Relaxed surfaces of CaGe2O5 (Pbam)

Miller indices refer to the conventional cell with roughly a = 7.3 Å, b = 8.3 Å, c = 5.7 Å. A slab's termination, or an adsorbate's site, needn't be the most stable one. Unless it was free, the lattice is the bulk crystal's, which may come from another functional.

A (211) slab (16 Ca, 32 Ge and 80 O atoms), relaxed in r2SCAN:
128
Lattice="10.0766 0 0 3.5773 11.9265 0 0 0 25.9118" pbc="T T F"
O 1.3 0.11 7.61
O 4.721 1.528 7.66
O 7.657 4.367 7.726
O 7.607 7.651 7.731
O 10.876 4.62 7.778
O 7.422 1.451 7.931
O 7.94 10.85 7.872
O 10.588 10.824 7.901
Ge 5.943 0.263 8.003
O 4.882 7.741 8.019
Ca 1.295 2.47 8.265
Ge 7.98 5.98 8.327
Ge 6.328 11.413 8.321
O 2.978 6.164 8.397
Ca 4.849 4.994 8.482
Ca 9.37 9.043 8.623
Ca 12.661 11.766 8.702
Ge 11.246 5.916 8.826
Ge 7.607 2.941 8.922
Ge 3.304 7.847 8.902
O 3.228 3.423 9.052
O 11.477 7.791 9.088
Ge 6.308 8.024 9.092
O 9.413 6.323 9.248
O 5.819 9.887 9.27
Ge 4.385 2.001 9.417
O 9.318 2.25 9.361
O 3.013 0.745 9.548
O 5.862 3.183 9.458
O 6.589 6.178 9.468
O 3.176 9.556 9.476
O 5.692 0.624 9.834
O 7.547 8.345 10.439
O 11.609 5.23 10.495
O 7.998 3.817 10.584
O 4.604 7.854 10.581
Ge 4.54 9.91 10.734
O 4.101 11.715 10.7
Ge 2.797 3.844 10.847
O 9.464 9.97 10.84
O 1.312 2.676 10.854
O 4.198 5.099 10.874
O 11.555 11.415 11.042
Ge 9.61 3.028 11.069
O 3.963 2.452 11.227
Ca 8.131 6.058 11.328
Ca 11.522 8.922 11.326
Ge 9.79 11.768 11.342
Ge 7.787 9.73 11.636
Ca 2.426 0.707 11.746
Ca 5.897 3.567 11.839
Ge 4.356 6.588 11.901
O 10.039 7.174 11.886
O 5.985 10.027 11.892
O 8.105 11.498 12.105
O 9.061 1.694 12.214
O 9.831 4.441 12.246
O 2.577 6.947 12.196
O 3.37 9.885 12.211
Ge 13.009 11.719 12.177
Ge 11.199 5.735 12.26
O 6.055 5.917 12.377
O 6.422 1.261 12.498
O 2.463 4.401 12.713
O 8.269 8.949 13.199
O 0.732 0.163 13.414
O 4.677 7.433 13.534
Ge 7.8 1.631 13.735
O 7.362 3.465 13.7
O 8.155 6.403 13.716
Ge 9.61 7.615 13.652
O 10.977 8.909 13.666
O 11.747 11.657 13.698
O 2.627 1.852 13.807
O 4.747 3.323 14.02
O 10.769 6.176 14.026
Ge 6.376 6.762 14.011
Ca 4.835 9.783 14.073
Ca 4.728 0.716 14.166
Ge 2.945 3.62 14.276
Ge 0.942 1.582 14.57
Ca 9.286 4.428 14.586
Ca 2.601 7.292 14.584
O 6.769 10.898 14.685
Ge 11.199 10.322 14.843
O 9.254 1.935 14.87
O 6.533 8.251 15.038
O 1.268 3.38 15.072
Ge 7.935 9.506 15.065
O 9.42 10.674 15.058
O 6.631 1.635 15.212
Ge 6.192 3.44 15.178
O 6.128 5.496 15.331
O 12.811 9.533 15.327
O 9.2 8.12 15.417
O 3.185 5.005 15.473
O 1.463 0.8 16.078
O 4.142 0.678 16.364
O 7.556 3.794 16.436
O 4.143 7.172 16.444
O 4.87 10.167 16.454
Ge 6.347 11.349 16.495
O 4.913 3.463 16.642
O 11.49 11.1 16.55
O 11.396 7.027 16.664
Ge 4.424 5.326 16.82
O 9.332 5.559 16.824
O 7.504 9.927 16.86
Ge 7.428 5.503 17.01
Ge 3.125 10.409 16.99
Ge 9.563 7.434 17.085
Ca 8.148 1.584 17.21
Ca 1.362 4.307 17.288
Ca 5.883 8.356 17.43
O 7.754 7.186 17.515
Ge 4.404 1.937 17.591
Ge 2.752 7.37 17.584
Ca 9.437 10.88 17.646
Ge 1.212 1.16 17.909
O 5.85 5.61 17.893
O 2.792 2.5 18.04
O 10.221 2.526 18.011
O 13.387 11.899 17.98
O 9.933 8.73 18.134
O 3.125 5.699 18.181
O 3.075 8.983 18.186
O 5.854 1.314 18.301
O 6.01 11.822 18.252

A (231) slab (20 Ca, 40 Ge and 100 O atoms), relaxed in r2SCAN:
160
Lattice="12.4515 0 0 -0.9629 13.5483 0 0 0 25.1899" pbc="T T F"
O 2.425 4.305 7.27
O 6.492 0.651 7.39
O 11.488 1.029 7.493
O 8.347 7.489 7.471
O 8.746 4.432 7.604
O 2.938 12.177 7.723
O 2.087 1.504 7.902
Ca 7.101 2.93 7.871
O -0.246 3.686 7.95
Ca -0.176 13.14 7.865
Ge 1.3 3.035 8.041
O 8.416 12.752 8.036
O 2.973 7.481 8.069
Ge 2.595 5.702 8.247
Ge 8.998 5.985 8.167
Ge 6.819 13.438 8.212
O -0.57 10.88 8.262
Ca 4.31 0.839 8.439
O 7.546 9.993 8.441
O 4.945 3.162 8.655
Ge 10.437 0.743 8.793
O 8.592 1.379 8.851
Ge 3.402 11.047 8.891
Ca 9.676 10.963 8.932
O 1.081 6.226 9.022
O 10.563 6.262 8.969
Ge 7.981 8.336 9.002
O 1.946 9.865 9.113
O 4.784 9.925 9.115
Ge 1.586 8.007 9.221
O 6.05 12.264 9.412
O 10.566 13.006 9.526
O 3.711 5.419 9.612
O 7.968 6.388 9.633
O -0.126 8.55 9.564
Ca 11.147 4.098 9.821
O 9.55 8.647 9.806
Ge 0.194 10.542 9.806
O 1.516 3.332 9.912
Ge 6.468 10.467 9.87
Ge 5.089 4.209 10.049
Ca 4.627 7.636 9.982
O 6.936 3.835 10.112
Ge 10.972 7.523 10.241
O 0.599 12.339 10.202
O 10.492 1.854 10.34
O 6.743 8.63 10.331
O 5.827 0.98 10.423
O 3.556 12.073 10.352
O 2.3 7.724 10.839
O 11.127 10.849 10.902
O 8.061 11.012 10.861
Ca 8.102 2.004 11.013
Ge 7.578 5.32 11.03
O 5.743 5.715 11.004
Ge 5.144 12.775 11.024
O 3.199 1.056 11.112
Ge 1.82 2.13 11.147
Ge 11.428 12.679 11.085
Ca 1.599 5.381 11.173
O 11.882 6.193 11.168
O 0.388 1.09 11.354
O 9.056 4.288 11.386
O 4.414 3.349 11.536
O 1.079 10.023 11.631
O 5.59 10.956 11.572
O 6.818 13.267 11.806
Ge 4.852 1.551 11.91
O 9.731 13.238 11.885
O 10.734 8.124 11.985
Ca 2.029 12.291 12.028
Ge 11.065 1.557 12.106
O 4.266 8.544 12.088
Ca 8.398 8.89 12.137
Ge 2.444 8.99 12.196
Ge 8.277 12.215 12.239
O 11.435 3.398 12.265
O 7.76 6.533 12.395
O 1.938 3.267 12.493
O 4.164 13.36 12.514
O 6.482 2.166 12.697
O 3.293 5.62 12.676
O -0.303 12.447 12.795
O 9.436 2.034 12.925
Ge 11.631 6.766 12.951
Ge 5.013 9.99 12.994
Ge 9.806 3.875 13.084
Ca 11.51 10.09 13.053
O 3.191 10.436 13.102
Ca 5.428 6.689 13.162
O 9.175 10.857 13.205
Ge 3.568 3.882 13.28
O 10.177 5.742 13.305
O 0.639 5.714 13.384
O 1.867 8.025 13.618
O 6.378 8.958 13.559
O 4.005 2.084 13.654
O 11.816 1.145 13.804
O 8.031 4.342 13.836
Ca 6.82 0.051 14.017
Ge 6.6 3.303 14.043
O 8.027 12.787 14.022
O 5.221 4.376 14.078
Ge 8.48 6.302 14.105
Ge 0.842 0.112 14.16
Ca 0.318 3.428 14.177
Ge 2.313 6.206 14.166
O 1.714 13.266 14.186
O 11.848 7.969 14.329
O 8.781 8.132 14.287
O 5.157 11.257 14.351
O 10.379 3.578 14.85
O 2.593 4.453 14.767
O 3.901 6.907 14.838
O 0.714 10.35 14.859
Ge 8.937 11.457 14.949
O 6.858 6.641 14.988
Ge 3.33 1.224 15.141
O 1.484 1.597 15.078
Ca 2.83 11.345 15.208
O 6.904 2.101 15.278
Ge 0.989 8.514 15.32
Ca 9.725 1.334 15.368
Ge 7.263 8.439 15.384
O 10.359 10.333 15.384
O 4.709 0.013 15.578
O 7.583 10.431 15.626
O -0.511 12.592 15.557
O 9.342 5.975 15.664
O 1.407 6.716 15.778
Ge 5.871 10.973 15.969
O 2.673 9.055 16.075
O 5.511 9.116 16.077
Ge -0.524 10.645 16.188
O 9.346 12.719 16.221
O 6.376 12.755 16.168
O -0.172 4.053 16.338
Ge 4.055 7.934 16.299
Ca 10.233 8.018 16.258
Ge 10.435 4.689 16.397
O 3.475 2.27 16.534
O -0.089 8.988 16.749
Ca 4.11 4.594 16.751
O 8.027 8.101 16.928
Ge 4.862 13.279 16.943
Ge 0.638 5.543 16.978
Ge 10.91 12.996 17.023
Ge 7.12 2.397 17.149
O 4.484 11.499 17.12
O 8.666 1.746 17.24
O 11.492 6.228 17.154
Ca 1.319 2.502 17.319
O 6.333 3.929 17.288
Ca 7.633 5.841 17.325
O 4.519 6.804 17.467
O 12.125 1 17.586
O 9.383 4.403 17.696
O 11.561 11.492 17.718
O 1.928 4.781 17.8
O 5.995 1.128 17.92

A (121) slab (16 Ca, 32 Ge and 80 O atoms), relaxed in r2SCAN:
128
Lattice="9.2869 0 0 -2.235 12.2493 0 0 0 26.94" pbc="T T F"
O 3.169 0.715 7.239
O 6.942 0.815 7.863
O 4.422 3.235 7.944
O -0.626 5.811 7.979
O 2.426 9.456 7.963
O 2.634 6.557 8.128
O 6.652 9.927 8.074
O 5.379 6.24 8.209
Ca 4.413 10.456 8.213
Ge 2.053 0.218 8.366
Ge 0.922 6.57 8.492
O 0.251 0.323 8.569
Ge 5.245 4.545 8.64
Ge 8.196 1.58 8.744
O -0.154 3.113 8.68
Ca 7.134 7.762 8.66
Ca 4.911 1.181 8.858
O -0.211 10.746 8.862
Ca 2.283 3.487 9.015
O 0.306 8.098 9.04
Ge 1.321 9.752 9.22
O 6.756 3.97 9.44
Ge 3.911 6.831 9.432
Ge 7.213 10.722 9.544
Ge -0.8 4.722 9.574
O 4.838 8.367 9.551
O 2.527 1.247 9.757
O 0.953 5.315 9.82
O 4.033 5.013 9.871
O 2.349 11.227 9.903
O 5.479 10.883 10.28
O 7.5 1.603 10.377
O 7.774 6.234 10.547
O 7.285 9.162 10.585
O 3.029 6.966 11.039
O 1.135 9.429 11.028
O 4.982 2.437 11.064
O -1.361 11.78 11.072
Ge 5.505 9.236 11.155
Ge 6.739 3.057 11.267
O 8.494 3.844 11.315
Ge 1.751 1.129 11.42
O 1.903 3.01 11.351
Ca 0.743 7.055 11.446
Ge 2.407 10.682 11.655
O 5.504 7.449 11.922
O 3.731 9.382 11.869
Ca 3.708 4.366 11.983
Ca 7.942 0.086 12.069
O 6.141 4.646 12.098
O 3.409 12.109 12.095
Ge 6.914 6.303 12.205
O 3.168 0.695 12.449
Ge 0.528 3.495 12.523
Ca -0.78 9.829 12.477
O 0.399 1.615 12.572
Ge 4.952 1.442 12.68
O 1.382 5.099 12.725
Ge 3.7 7.606 12.666
O 6.721 2.089 12.842
O -1.043 7.451 12.832
O 6.1 9.994 12.805
O 1.476 10.619 13.263
O 1.958 7.578 13.37
O 3.803 5.954 13.57
O 4.285 2.912 13.677
O -0.339 3.538 14.135
O 6.804 6.081 14.108
O -0.96 11.442 14.098
O 4.379 8.432 14.215
Ge 2.061 5.926 14.274
Ge 0.809 12.09 14.26
Ge 5.233 10.037 14.417
O 5.362 11.917 14.368
O 4.828 0.587 14.491
Ca 6.541 3.702 14.463
Ge -1.153 7.229 14.735
O 2.352 1.423 14.845
O -0.381 8.886 14.842
Ca 0.054 1.196 14.871
O 0.257 6.083 15.018
Ca 2.053 9.166 14.957
O 2.03 4.15 15.071
Ge 3.354 2.849 15.285
Ge 6.245 0.153 15.52
Ca 5.018 6.477 15.494
O 6.554 9.688 15.625
O 3.858 10.522 15.589
Ge -0.978 10.475 15.673
Ge 0.256 4.296 15.785
O 7.122 1.751 15.868
O 4.626 4.102 15.912
O 2.732 6.565 15.901
O 0.779 11.094 15.876
O 7.763 4.37 16.355
O 7.274 7.298 16.393
O -1.739 11.929 16.563
O 0.282 2.648 16.66
O 3.412 2.305 17.037
O 4.808 8.217 17.12
O 1.728 8.519 17.069
O 5.469 0.036 17.183
Ge 7.835 2.809 17.396
O 0.923 5.164 17.389
Ge 6.56 8.81 17.366
Ge 1.85 6.701 17.508
O -0.995 9.562 17.5
Ge 4.44 3.78 17.72
O 5.455 5.434 17.9
Ca 3.478 10.044 17.925
Ca 3.085 0.101 18.082
O 5.972 2.786 18.078
Ge 6.852 11.952 18.196
Ca 7.914 5.769 18.28
Ge 0.516 8.986 18.3
O 5.915 10.419 18.26
O 7.745 0.959 18.371
Ge 4.839 6.962 18.448
Ge 5.942 1.064 18.574
Ca 1.348 3.075 18.727
O 0.382 7.292 18.731
O 3.127 6.975 18.812
O 8.395 3.605 18.866
O 3.335 4.076 18.977
O 6.387 7.721 18.961
O 1.339 10.296 18.996
O 1.054 0.467 19.077
O 4.827 0.567 19.701

A (130) slab (16 Ca, 32 Ge and 80 O atoms), relaxed in r2SCAN:
128
Lattice="5.7224 0 0 0 23.4586 0 0 0 25.3646" pbc="T T F"
O 3.39 14.737 7.547
O 2.201 3.076 7.709
O 2.917 6.359 7.674
O 4.468 22.109 7.703
O 0.062 5.749 7.91
O 4.056 11.705 7.954
O 2.251 0.041 8.119
O 1.277 11.947 8.063
Ca 5.345 13.551 8.102
Ca 5.612 10.207 8.408
O 2.905 19.779 8.448
Ge 2.665 1.719 8.602
Ge 4.347 6.586 8.75
O 0.022 17.507 8.688
Ge 1.487 6.628 8.754
O 2.876 17.376 8.77
O 0.069 19.918 8.837
Ge 3.148 22.007 8.759
Ge 4.366 18.733 8.935
Ca 0.233 3.652 8.972
Ge 2.694 11.551 9.037
Ge 2.93 15.511 8.961
Ge 1.451 18.708 8.956
Ca 0.107 23.287 9.094
O 0.027 7.787 9.199
O 4.236 1.739 9.484
O 2.888 7.756 9.633
O 1.303 1.761 9.769
O 1.445 15.134 9.889
O 1.642 10.261 9.952
O 4.272 5.431 10.132
O 1.535 5.457 10.14
O 4.029 10.34 10.123
O 4.26 15.196 10.112
O 1.805 21.832 10.103
O 2.844 12.933 10.314
O 4.174 22.085 10.306
O 5.658 12.852 10.4
O 4.246 18.747 10.746
Ge 2.878 9.136 10.822
O 1.534 18.71 10.765
Ca 0.03 16.692 11.003
Ge 1.379 13.718 11.213
Ca 0.045 20.655 11.163
O 2.846 3.185 11.276
Ge 2.901 4.981 11.3
Ge 4.294 13.733 11.3
O 5.641 3.184 11.423
Ge 4.275 1.909 11.46
O 2.815 0.649 11.646
O 5.649 0.672 11.576
Ge 1.319 1.926 11.569
Ca 0.02 10.744 11.616
Ge 2.902 22.277 11.628
Ca 0.051 6.812 11.69
Ge 2.892 18.3 11.922
O 4.273 8.604 11.978
O 1.536 8.683 11.992
O 0.02 14.618 12.144
O 2.826 14.578 12.253
O 1.484 12.382 12.555
O 1.664 5.342 12.679
O 4.059 5.41 12.685
O 4.227 12.403 12.664
O 1.661 17.118 12.699
O 4.062 17.092 12.666
O 1.496 21.807 12.7
O 4.238 21.829 12.81
O 2.896 19.632 13.111
O 5.702 19.592 13.221
O 1.449 2.147 13.387
O 4.186 2.069 13.373
Ge 2.83 15.91 13.443
Ca 5.703 0.008 13.749
Ca 5.672 3.94 13.675
O 2.908 10.103 13.718
Ge 2.821 11.934 13.737
Ge 4.403 8.826 13.795
O 0.073 10.08 13.788
O 0.081 7.567 13.942
Ge 1.448 8.843 13.905
Ge 2.821 5.77 14.065
O 2.876 7.566 14.088
Ge 1.428 20.478 14.064
Ca 5.677 13.556 14.202
Ge 4.343 20.493 14.151
Ca 5.692 17.518 14.362
Ge 2.845 1.616 14.543
O 1.476 15.463 14.619
O 4.188 15.501 14.599
O 0.064 21.358 14.965
O 1.549 12.125 15.058
O 2.878 21.278 15.05
O 1.694 0.412 15.242
O 1.451 5.321 15.233
O 4.187 5.295 15.225
O 3.917 12.378 15.262
O 1.463 19.014 15.252
O 4.081 0.491 15.413
O 4.278 19.076 15.476
O 4.419 8.991 15.595
O 2.834 2.996 15.731
O 1.486 9.013 15.881
O 5.695 2.965 16.165
Ca 5.616 10.924 16.271
Ge 3.029 22.66 16.328
Ca 5.489 7.1 16.393
Ge 1.357 15.477 16.43
Ge 4.271 15.502 16.408
Ge 2.792 18.7 16.404
O 5.654 14.292 16.527
Ge 4.235 4.124 16.611
Ge 1.375 4.166 16.615
Ge 2.574 12.203 16.605
O 2.846 16.834 16.595
O 5.701 16.703 16.677
Ge 3.057 9.033 16.763
O 2.818 14.431 16.917
Ca 0.11 0.545 16.957
O 3.471 10.71 17.246
Ca 0.377 20.659 17.263
O 4.445 22.263 17.301
O 1.666 22.505 17.411
O 5.66 5.003 17.455
O 2.805 4.393 17.691
O 3.522 7.676 17.656
O 1.254 12.102 17.662
O 2.333 19.474 17.817

A (011) slab (12 Ca, 24 Ge and 60 O atoms), relaxed in r2SCAN:
96
Lattice="7.3145 0 0 0 10.0766 0 0 0 28.8453" pbc="T T F"
O 3.164 0.552 7.441
O 0.412 3.212 7.442
O 3.099 7.818 7.56
O 0.977 6.023 8.029
Ca 6.359 1.398 8.128
O 3.477 4.673 8.162
Ge 2.72 6.231 8.253
Ca 2.5 2.538 8.466
Ge 3.534 9.346 8.502
Ge 0.065 4.503 8.557
O 7.206 9.121 8.672
O 6.137 5.837 9.096
Ge 6.477 7.575 9.227
O 4.782 8.128 9.447
O 4.628 0.631 9.521
O 6.093 3.239 9.486
O 0.678 1.276 9.822
O 1.109 3.988 10.008
O 2.85 6.461 10.042
O 2.465 9.122 10.028
Ge 0.749 9.602 10.349
Ca 4.489 4.665 10.379
Ge 7.251 2.797 10.849
O 0.03 7.836 10.762
O 3.54 2.55 10.956
Ge 3.672 7.8 10.981
Ge 4.448 0.966 11.285
Ca 1.067 5.81 11.424
O 6.151 1.493 11.731
O 4.841 6.607 11.824
O 4.393 9.271 11.844
O 6.525 4.183 11.917
O 0.723 9.825 12.165
O 1.121 2.417 12.349
O 2.947 4.699 12.304
O 2.537 7.373 12.417
Ge 2.849 2.915 12.692
Ca 6.323 8.129 12.9
O 3.691 1.304 13.007
Ge 7.293 1.132 13.241
Ge 3.717 6.193 13.257
O 7.301 6.058 13.464
Ge 6.508 4.37 13.73
Ca 2.682 9.285 13.662
O 4.806 4.886 14.115
O 6.542 2.586 14.169
O 6.165 10.033 14.192
O 4.475 7.566 14.313
O 2.84 3.166 14.532
O 1.149 0.699 14.654
O 2.508 5.846 14.731
O 0.773 8.146 14.676
Ge 0.806 6.362 15.116
Ca 4.632 1.447 15.184
O 0.013 4.674 15.381
Ge 3.597 4.539 15.588
Ge 0.021 9.6 15.605
O 3.624 9.428 15.838
Ca 0.992 2.603 15.945
Ge 4.465 7.817 16.153
O 4.778 3.359 16.429
O 4.367 6.033 16.541
O 6.193 8.315 16.497
O 6.592 0.907 16.681
O 0.79 6.549 16.928
O 2.922 1.461 17.001
O 2.473 4.125 17.022
O 1.164 9.238 17.115
Ca 6.248 4.922 17.422
Ge 2.866 9.766 17.56
Ge 3.643 2.932 17.864
O 3.775 8.182 17.889
Ge 0.064 7.935 17.997
O 7.285 2.896 18.084
Ge 6.566 1.129 18.496
Ca 2.826 6.067 18.467
O 4.849 1.61 18.818
O 4.464 4.271 18.803
O 6.205 6.744 18.837
O 6.637 9.456 19.023
O 2.687 0.025 19.325
O 2.532 2.604 19.399
O 1.221 7.493 19.359
Ge 0.838 3.157 19.618
O 1.178 4.895 19.749
O 0.108 1.611 20.173
Ge 3.781 1.386 20.343
Ge 7.25 6.229 20.288
Ca 4.815 8.194 20.38
Ge 4.594 4.501 20.592
O 3.838 6.059 20.683
Ca 0.956 9.334 20.717
O 6.337 4.708 20.816
O 4.215 2.914 21.285
O 4.15 0.103 21.404
O 6.903 7.52 21.403

A (031) slab (20 Ca, 40 Ge and 100 O atoms), relaxed in r2SCAN:
160
Lattice="7.3145 0 0 0 19.0657 0 0 0 27.6749" pbc="T T F"
O 1.327 16.286 7.247
O 4.136 16.111 7.568
O 6.441 13.728 7.724
O 4.497 9.276 7.77
Ge 0.229 15.168 7.984
O 6.759 18.362 8.05
Ca 0.697 1.038 8.218
Ge 2.79 16.92 8.171
O 2.479 4.095 8.273
Ca 6.244 7.62 8.257
O 2.651 18.692 8.464
O 7.172 3.231 8.624
O 0.728 9.081 8.588
Ge 4.573 10.713 8.674
O 4.642 1.631 8.893
O 0.737 6.229 8.91
O 6.346 11.127 8.865
O 3.822 12.308 8.949
O 1.28 13.971 8.86
Ge 3.555 3.023 9.1
Ge 0.882 4.523 9.134
O 4.484 6.405 9.125
Ge 7.285 12.712 9.065
Ca 2.643 7.984 9.162
Ca 4.502 14.585 9.184
O 6.597 15.931 9.262
Ge 6.477 17.793 9.63
Ge 3.564 0.42 9.94
O 2.378 1.882 9.882
O 1.236 11.53 9.881
O 2.672 16.249 9.861
Ge 0.149 9.917 10.02
O 4.686 17.976 10.115
O 3.683 10.213 10.158
O 7.17 0.384 10.341
O 4.397 3.948 10.352
O 6.142 8.54 10.383
O 6.498 13.335 10.536
Ca 6.278 2.44 10.632
Ge 2.891 11.857 10.592
Ge 4.486 5.797 10.754
O 0.889 4.177 10.946
Ca 0.934 15.111 10.909
O 2.867 13.59 11.077
O 1.167 8.821 11.199
O 2.445 18.525 11.219
Ge 3.584 16.954 11.349
O 7.24 17.258 11.274
O 6.257 5.973 11.355
O 3.623 7.355 11.365
Ge 7.186 7.588 11.54
O 4.753 15.491 11.495
O 4.365 1.201 11.572
O 6.661 10.826 11.595
Ge 0.748 18.852 11.828
Ca 2.663 2.988 11.985
Ca 4.615 9.374 12.025
Ge 6.521 12.553 12.209
O 2.822 11.157 12.316
O 0.832 1.546 12.356
O 3.734 5.204 12.396
O 1.15 6.453 12.372
O 2.487 15.874 12.441
Ge 0.051 4.872 12.509
Ge 3.67 14.42 12.571
O 6.18 3.446 12.72
O 4.782 12.808 12.663
O 7.261 14.167 12.804
O 4.395 17.799 12.827
Ge 2.871 6.757 12.935
O 6.46 8.202 13.061
Ca 6.265 16.326 13.205
Ge 4.436 0.515 13.27
Ca 1.023 9.944 13.274
O 0.786 18.144 13.529
O 1.152 3.826 13.586
O 2.932 8.456 13.608
Ge 7.291 2.346 13.788
O 0.022 12.013 13.797
O 2.494 13.39 13.81
O 6.151 0.783 13.865
O 3.679 2.16 13.878
Ge 3.634 11.827 13.887
O 6.59 5.717 14.067
O 4.809 10.347 14.088
O 4.443 15.094 14.146
Ca 4.68 4.229 14.401
Ge 0.779 13.658 14.405
Ca 2.608 16.912 14.47
O 2.803 5.971 14.614
Ge 6.528 7.416 14.74
O 0.738 15.44 14.848
O 3.604 0.006 14.871
O 1.124 1.365 15.012
O 2.522 10.727 14.955
Ge 0.013 18.818 15.104
Ge 3.709 9.301 15.166
O 6.144 17.365 15.234
O 4.807 7.72 15.303
O 0.077 8.969 15.279
O 4.489 12.627 15.319
O 6.479 3.016 15.359
Ge 2.864 1.62 15.466
Ca 0.958 4.799 15.65
Ca 6.32 11.185 15.69
Ge 4.405 14.387 15.847
O 3.004 3.347 16.08
Ge 3.529 6.585 16.135
O 0.708 12.972 16.103
O 1.095 17.748 16.18
O 7.28 6.818 16.31
O 2.599 8.2 16.319
Ge 7.241 16.284 16.326
O 3.582 15.981 16.401
O 4.824 5.352 16.476
O 6.102 14.714 16.455
O 6.524 0.583 16.598
O 4.546 9.996 16.729
Ca 4.591 18.128 16.766
Ge 0.829 8.376 16.921
Ca 2.621 11.733 17.043
O 2.841 0.838 17.139
Ge 6.548 2.316 17.083
O 2.485 5.633 17.292
O 0.74 10.225 17.323
O 3.513 13.789 17.334
O 0.025 3.96 17.517
O 1.029 15.263 17.56
Ge 3.806 4.256 17.655
Ge 7.221 13.753 17.735
O 4.893 2.643 17.794
O 6.035 12.291 17.793
O 6.329 16.989 17.814
Ge 2.82 15.446 18.045
O 2.94 17.307 18.413
Ca 6.3 6.189 18.513
O 0.827 7.767 18.549
Ge 4.539 9.649 18.541
Ca 0.845 18.653 18.491
Ge 3.628 1.461 18.61
Ge 7.212 11.15 18.575
O 0.165 1.865 18.726
O 4.937 0.202 18.815
O 2.689 3.046 18.81
O 4.395 7.944 18.765
O 0.985 12.542 18.782
Ge 0.916 3.46 19.001
O 4.386 5.092 19.087
O 3.515 10.942 19.051
O 6.308 14.546 19.211
Ca 2.587 6.553 19.418
O 6.136 10.078 19.402
Ca 4.355 13.135 19.457
Ge 6.447 16.318 19.504
O 3.102 14.876 19.625
Ge 3.887 18.071 19.691
O 0.84 4.897 19.905
O 2.784 0.445 19.95
O 0.479 17.127 20.107
O 4.985 16.953 20.428

A (021) slab (16 Ca, 32 Ge and 80 O atoms), relaxed in r2SCAN:
128
Lattice="7.3145 0 0 0 14.1342 0 0 0 29.6273" pbc="T T F"
O 0.28 5.904 7.461
O 3.378 12.972 7.461
Ca 2.066 4.825 8.155
Ca 1.591 11.892 8.155
O 3.099 6.751 8.534
O 0.558 13.818 8.534
Ge 6.918 6.076 8.996
Ge 4.054 13.143 8.996
O 0.687 2.773 9.166
O 2.97 9.84 9.166
O 2.949 1.147 9.324
O 0.708 8.214 9.324
Ge 1.16 1.068 9.364
O 5.884 4.615 9.408
Ge 2.497 8.135 9.364
O 5.088 11.682 9.408
O 5.053 0.164 9.937
O 5.919 7.231 9.937
O 0.888 5.264 10.106
O 2.77 12.332 10.106
Ge 4.284 1.74 10.502
Ge 7.093 3.75 10.511
Ge 6.688 8.807 10.502
Ge 3.879 10.817 10.511
O 3.619 3.447 10.697
O 0.038 10.514 10.697
Ca 4.389 5.692 10.814
Ca 6.583 12.759 10.814
O 0.792 0.485 11.018
O 6.07 2.246 10.991
O 2.866 7.552 11.018
O 4.901 9.313 10.991
O 1.078 2.955 11.924
O 2.579 10.022 11.924
O 6.455 4.722 12.033
O 4.517 11.789 12.033
O 3.59 1.461 12.14
Ca 1.052 6.403 12.104
O 0.068 8.528 12.14
Ca 2.605 13.47 12.104
Ge 7.26 1.429 12.346
Ge 3.712 8.496 12.346
Ge 2.806 3.233 12.387
Ge 0.852 10.3 12.387
O 2.905 5.064 12.586
O 0.752 12.131 12.586
O 4.828 7.033 12.768
O 6.144 14.1 12.768
O 1.108 0.507 13.562
O 2.549 7.574 13.562
O 6.489 2.473 13.671
O 4.483 9.54 13.671
Ge 6.49 4.303 13.812
Ge 4.481 11.371 13.812
Ge 3.69 6.171 13.978
Ge 7.282 13.238 13.978
O 0.013 5.944 14.126
O 3.644 13.011 14.126
Ca 4.614 1.03 14.241
O 2.878 2.844 14.173
Ca 6.358 8.097 14.241
O 0.779 9.911 14.173
O 4.795 4.662 14.367
O 6.177 11.729 14.367
O 2.52 5.306 15.26
O 1.137 12.373 15.26
Ca 0.957 1.871 15.387
Ca 2.7 8.938 15.387
O 6.536 0.056 15.454
O 7.301 4.024 15.501
O 4.436 7.123 15.454
O 3.671 11.091 15.501
Ge 3.625 3.797 15.649
Ge 0.033 10.864 15.649
Ge 0.824 5.664 15.815
Ge 2.833 12.731 15.815
O 2.832 0.428 15.957
O 0.825 7.495 15.957
O 4.765 2.393 16.065
O 6.207 9.461 16.065
O 2.486 2.935 16.859
O 1.171 10.002 16.859
O 4.41 4.904 17.041
O 6.562 11.971 17.041
Ge 4.509 6.735 17.24
Ge 6.463 13.802 17.24
Ge 3.602 1.471 17.281
Ge 0.055 8.539 17.281
O 7.247 1.44 17.487
Ca 6.262 3.565 17.523
O 3.725 8.507 17.487
Ca 4.709 10.632 17.523
O 0.859 5.246 17.594
O 2.798 12.313 17.594
O 6.236 7.013 17.703
O 4.736 14.08 17.703
O 2.413 0.655 18.637
O 4.449 2.416 18.609
O 1.244 7.722 18.637
O 6.523 9.483 18.609
Ca 2.926 4.276 18.814
Ca 0.732 11.343 18.814
O 3.695 6.521 18.931
O 7.277 13.588 18.931
Ge 0.626 1.161 19.126
Ge 0.222 6.218 19.116
Ge 3.031 8.228 19.126
Ge 3.435 13.285 19.116
O 6.427 4.703 19.521
O 4.545 11.77 19.521
O 1.395 2.737 19.69
O 2.262 9.804 19.69
O 1.431 5.353 20.219
O 2.226 12.42 20.219
Ge 4.818 1.832 20.263
O 6.606 1.754 20.304
O 4.366 8.821 20.304
Ge 6.154 8.899 20.263
O 4.344 0.127 20.461
O 6.627 7.194 20.461
Ge 0.397 3.892 20.631
Ge 3.261 10.959 20.631
O 4.216 3.217 21.093
O 6.756 10.284 21.093
Ca 5.249 5.143 21.472
Ca 5.723 12.21 21.472
O 7.035 4.063 22.166
O 3.937 11.13 22.166
